Relaxed surfaces of ZrSe2 (P-3m1)

Miller indices refer to the conventional cell with roughly a = 3.8 Å, c = 6.7 Å. A slab's termination, or an adsorbate's site, needn't be the most stable one. Unless it was free, the lattice is the bulk crystal's, which may come from another functional.

A (0001) slab (4 Se and 2 Zr atoms), relaxed in r2SCAN:
6
Lattice="3.8093 0 0 -1.9047 3.299 0 0 0 24.5419" pbc="T T F"
Se 1.905 1.1 7.507
Zr 0 0 9.066
Se 0 2.199 10.626
Se 1.905 1.1 13.916
Zr 0 0 15.476
Se 0 2.199 17.035
